Relaxed structures: Fm-3m NaH(100) on F-43m InP(110)

9 cells of NaH(100) on 4 of InP(110), with [01-2] along [1-1-1]; the film is strained by +1.0% and −4.8% in the plane and +0.6% along its normal. The learned potential PET-MAD placed the film on the substrate, for up to three pairs of terminations. DFT then relaxed up to 6 Å on each side of the interface, with the rest of the substrate held and the rest of the film rigid, and the same atoms of each slab alone.

The interface (72 H, 44 In, 72 Na and 44 P atoms), relaxed in r2SCAN+rVV10:
232
Lattice="8.3241 5.886 0 -8.3241 5.886 0 0 0 53.76" pbc="T T F"
P -2.083 4.235 6.547
P 2.079 4.235 6.547
P -2.083 10.121 6.547
P 2.079 10.121 6.547
In -4.165 5.468 7.208
In -0.003 5.468 7.208
In 4.159 5.468 7.208
In -0.003 11.354 7.208
In -2.079 2.93 8.767
In 2.084 2.93 8.767
In -2.079 8.816 8.767
In 2.084 8.816 8.767
P 0.002 1.466 8.867
P -4.16 7.352 8.867
P 0.002 7.352 8.867
P 4.164 7.352 8.867
P -2.08 4.383 10.901
P 2.082 4.383 10.901
P -2.08 10.269 10.901
P 2.082 10.269 10.901
In -4.16 5.865 10.961
In 0.002 5.865 10.961
In 4.164 5.865 10.961
In 0.002 11.752 10.961
P 0 1.472 13.007
In -2.081 2.943 13.007
In 2.081 2.943 13.007
P -4.162 7.357 13.007
P 0 7.358 13.007
P 4.162 7.357 13.007
In -2.081 8.829 13.007
In 2.081 8.829 13.007
In 0 0 15.088
P -6.243 4.414 15.088
P -2.081 4.415 15.088
P 2.081 4.415 15.088
P 6.243 4.414 15.088
In -4.162 5.886 15.088
In 0 5.886 15.088
In 4.162 5.886 15.088
P 0 1.472 17.169
In -2.081 2.943 17.169
In 2.081 2.943 17.169
P -4.162 7.357 17.169
P 0 7.358 17.169
P 4.162 7.357 17.169
In -2.081 8.829 17.169
In 2.081 8.829 17.169
In 0 0 19.25
P -6.243 4.414 19.25
P -2.081 4.415 19.25
P 2.081 4.415 19.25
P 6.243 4.414 19.25
In -4.162 5.886 19.25
In 0 5.886 19.25
In 4.162 5.886 19.25
P 0 1.472 21.331
In -2.081 2.943 21.331
In 2.081 2.943 21.331
P -4.162 7.357 21.331
P 0 7.358 21.331
P 4.162 7.357 21.331
In -2.081 8.829 21.331
In 2.081 8.829 21.331
P -2.091 4.396 23.417
P 2.066 4.427 23.385
P 6.242 4.415 23.405
In -4.166 5.873 23.376
In -0.019 5.889 23.415
In 4.155 5.882 23.413
P 2.08 10.277 23.424
In 0.003 11.761 23.401
P -4.164 7.443 25.411
P -0.004 1.469 25.47
In -2.109 2.895 25.489
In 2.039 2.993 25.485
P -0.04 7.345 25.513
P 4.131 7.315 25.522
In 2.046 8.796 25.518
In -2.061 8.904 25.541
In -4.171 5.536 27.005
In -0.039 5.673 27.421
In 4.165 5.684 27.485
In 0.031 11.667 27.457
P -2.147 4.227 27.654
P 2.061 4.238 27.658
P -2.036 10.174 27.721
P 2.09 10.171 27.652
H 0.233 0.876 29.059
H -0.106 6.28 29.188
H 4.221 6.507 29.222
Na 0.248 3.133 29.642
Na 3.89 8.831 29.651
Na -0.732 8.309 29.775
Na 4.916 3.815 30.334
Na 2.066 5.934 30.271
Na 6.613 6.54 30.313
Na -2.489 5.258 30.412
Na -5.123 7.25 30.419
H -2.874 7.526 30.437
H 1.702 8.147 30.535
Na 1.315 10.372 30.506
H -1.859 2.881 30.598
H -4.785 5.053 30.586
H 2.535 3.529 30.672
H -1.002 10.35 30.705
Na -2.002 2.97 32.833
H 4.898 4.025 32.785
H -2.407 5.28 32.808
H 2.141 5.911 32.778
Na -2.886 7.565 32.836
Na 1.694 8.206 32.815
Na 2.57 3.625 32.872
Na -4.753 4.905 32.883
H 6.75 6.573 32.866
H -5.267 7.219 32.858
Na -1.07 10.156 32.894
H 1.239 10.569 32.877
Na 0.731 1.054 33.034
H 0.291 3.315 32.989
Na -0.148 5.6 33.027
Na 4.437 6.289 33.031
H -0.606 7.858 32.964
H 4.014 8.507 32.967
H 0.765 1.022 35.328
H -2.009 2.984 35.328
Na 0.303 3.311 35.328
H 2.615 3.638 35.328
Na 4.927 3.965 35.328
H -4.784 4.946 35.328
Na -2.472 5.273 35.328
H -0.16 5.6 35.328
Na 2.153 5.927 35.328
H 4.465 6.254 35.328
Na 6.777 6.581 35.328
Na -5.246 7.235 35.328
H -2.934 7.562 35.328
Na -0.622 7.889 35.328
H 1.69 8.216 35.328
Na 4.003 8.543 35.328
H -1.084 10.178 35.328
Na 1.228 10.505 35.328
Na 0.765 1.022 37.723
Na -2.009 2.984 37.723
H 0.303 3.311 37.723
Na 2.615 3.638 37.723
H 4.927 3.965 37.723
Na -4.784 4.946 37.723
H -2.472 5.273 37.723
Na -0.16 5.6 37.723
H 2.153 5.927 37.723
Na 4.465 6.254 37.723
H 6.777 6.581 37.723
H -5.246 7.235 37.723
Na -2.934 7.562 37.723
H -0.622 7.889 37.723
Na 1.69 8.216 37.723
H 4.003 8.543 37.723
Na -1.084 10.178 37.723
H 1.228 10.505 37.723
H 0.765 1.022 40.117
H -2.009 2.984 40.117
Na 0.303 3.311 40.117
H 2.615 3.638 40.117
Na 4.927 3.965 40.117
H -4.784 4.946 40.117
Na -2.472 5.273 40.117
H -0.16 5.6 40.117
Na 2.153 5.927 40.117
H 4.465 6.254 40.117
Na 6.777 6.581 40.117
Na -5.246 7.235 40.117
H -2.934 7.562 40.117
Na -0.622 7.889 40.117
H 1.69 8.216 40.117
Na 4.003 8.543 40.117
H -1.084 10.178 40.117
Na 1.228 10.505 40.117
Na 0.765 1.022 42.511
Na -2.009 2.984 42.511
H 0.303 3.311 42.511
Na 2.615 3.638 42.511
H 4.927 3.965 42.511
Na -4.784 4.946 42.511
H -2.472 5.273 42.511
Na -0.16 5.6 42.511
H 2.153 5.927 42.511
Na 4.465 6.254 42.511
H 6.777 6.581 42.511
H -5.246 7.235 42.511
Na -2.934 7.562 42.511
H -0.622 7.889 42.511
Na 1.69 8.216 42.511
H 4.003 8.543 42.511
Na -1.084 10.178 42.511
H 1.228 10.505 42.511
H 0.77 1.028 44.89
H -2.004 2.99 44.89
Na 0.311 3.317 44.896
H 2.62 3.644 44.89
Na 4.936 3.971 44.896
H -4.779 4.952 44.89
Na -2.463 5.279 44.896
H -0.154 5.606 44.89
Na 2.161 5.933 44.896
H 4.47 6.26 44.89
Na 6.786 6.587 44.896
Na -5.238 7.241 44.896
H -2.929 7.568 44.89
Na -0.613 7.895 44.896
H 1.695 8.222 44.89
Na 4.011 8.549 44.896
H -1.079 10.184 44.89
Na 1.236 10.511 44.896
Na 0.766 1.02 47.279
Na -2.009 2.982 47.279
H 0.3 3.31 47.296
Na 2.616 3.636 47.279
H 4.925 3.963 47.296
Na -4.783 4.944 47.279
H -2.474 5.271 47.296
Na -0.159 5.598 47.279
H 2.15 5.926 47.296
Na 4.466 6.252 47.279
H 6.775 6.58 47.296
H -5.249 7.234 47.296
Na -2.934 7.56 47.279
H -0.625 7.888 47.296
Na 1.691 8.214 47.279
H 4 8.541 47.296
Na -1.084 10.176 47.279
H 1.225 10.504 47.296

The strained slab of Fm-3m NaH(100) alone (72 H and 72 Na atoms), relaxed in r2SCAN+rVV10:
144
Lattice="8.3241 5.886 0 -8.3241 5.886 0 0 0 30.24" pbc="T T F"
H -2.017 2.984 6.748
H -4.789 4.949 6.747
H 0.76 1.021 6.751
Na 0.302 3.309 6.765
H 2.608 3.635 6.751
Na 4.923 3.963 6.761
Na -2.47 5.272 6.762
H -0.164 5.6 6.752
Na 2.151 5.925 6.763
H 4.46 6.252 6.752
Na 6.776 6.581 6.765
Na -5.247 7.223 6.763
H -2.938 7.56 6.751
Na -0.622 7.888 6.765
H 1.686 8.217 6.753
Na 4 8.542 6.764
H -1.086 10.178 6.75
Na 1.228 10.506 6.762
Na 4.46 6.251 9.149
Na -2.938 7.565 9.149
Na 0.76 1.022 9.152
Na -2.015 2.981 9.154
H 0.295 3.311 9.154
Na 2.609 3.636 9.153
H 4.923 3.966 9.153
Na -4.787 4.947 9.155
H -2.48 5.271 9.156
Na -0.168 5.599 9.153
H 2.146 5.926 9.157
H 6.77 6.583 9.155
H -5.252 7.237 9.156
H -0.629 7.89 9.157
Na 1.688 8.212 9.153
H 3.995 8.546 9.157
Na -1.085 10.179 9.153
H 1.222 10.508 9.153
H 0.759 1.022 11.526
H -2.015 2.984 11.526
Na 0.297 3.311 11.526
H 2.609 3.638 11.526
Na 4.921 3.965 11.526
H -4.79 4.946 11.526
Na -2.478 5.273 11.526
H -0.166 5.6 11.526
Na 2.146 5.927 11.526
H 4.459 6.254 11.526
Na 6.771 6.581 11.526
Na -5.253 7.235 11.526
H -2.94 7.562 11.526
Na -0.628 7.889 11.526
H 1.684 8.216 11.526
Na 3.996 8.543 11.526
H -1.091 10.178 11.526
Na 1.222 10.505 11.526
Na 0.759 1.022 13.92
Na -2.015 2.984 13.92
H 0.297 3.311 13.92
Na 2.609 3.638 13.92
H 4.921 3.965 13.92
Na -4.79 4.946 13.92
H -2.478 5.273 13.92
Na -0.166 5.6 13.92
H 2.146 5.927 13.92
Na 4.459 6.254 13.92
H 6.771 6.581 13.92
H -5.253 7.235 13.92
Na -2.94 7.562 13.92
H -0.628 7.889 13.92
Na 1.684 8.216 13.92
H 3.996 8.543 13.92
Na -1.091 10.178 13.92
H 1.222 10.505 13.92
H 0.759 1.022 16.315
H -2.015 2.984 16.315
Na 0.297 3.311 16.315
H 2.609 3.638 16.315
Na 4.921 3.965 16.315
H -4.79 4.946 16.315
Na -2.478 5.273 16.315
H -0.166 5.6 16.315
Na 2.146 5.927 16.315
H 4.459 6.254 16.315
Na 6.771 6.581 16.315
Na -5.253 7.235 16.315
H -2.94 7.562 16.315
Na -0.628 7.889 16.315
H 1.684 8.216 16.315
Na 3.996 8.543 16.315
H -1.091 10.178 16.315
Na 1.222 10.505 16.315
Na 0.759 1.022 18.709
Na -2.015 2.984 18.709
H 0.297 3.311 18.709
Na 2.609 3.638 18.709
H 4.921 3.965 18.709
Na -4.79 4.946 18.709
H -2.478 5.273 18.709
Na -0.166 5.6 18.709
H 2.146 5.927 18.709
Na 4.459 6.254 18.709
H 6.771 6.581 18.709
H -5.253 7.235 18.709
Na -2.94 7.562 18.709
H -0.628 7.889 18.709
Na 1.684 8.216 18.709
H 3.996 8.543 18.709
Na -1.091 10.178 18.709
H 1.222 10.505 18.709
H 0.764 1.029 21.088
H -2.01 2.991 21.088
Na 0.305 3.317 21.094
H 2.614 3.645 21.088
Na 4.93 3.971 21.094
H -4.785 4.953 21.088
Na -2.469 5.279 21.094
H -0.161 5.607 21.088
Na 2.155 5.933 21.094
H 4.464 6.261 21.088
Na 6.78 6.587 21.094
Na -5.244 7.241 21.094
H -2.935 7.569 21.088
Na -0.62 7.895 21.094
H 1.689 8.223 21.088
Na 4.005 8.549 21.094
H -1.086 10.185 21.088
Na 1.23 10.511 21.094
Na 0.76 1.021 23.477
Na -2.015 2.983 23.477
H 0.294 3.31 23.493
Na 2.61 3.637 23.477
H 4.919 3.964 23.493
Na -4.789 4.945 23.477
H -2.481 5.272 23.493
Na -0.165 5.599 23.477
H 2.144 5.926 23.493
Na 4.46 6.253 23.477
H 6.768 6.58 23.493
H -5.255 7.234 23.493
Na -2.94 7.561 23.477
H -0.631 7.888 23.493
Na 1.685 8.215 23.477
H 3.994 8.542 23.493
Na -1.09 10.177 23.477
H 1.219 10.504 23.493
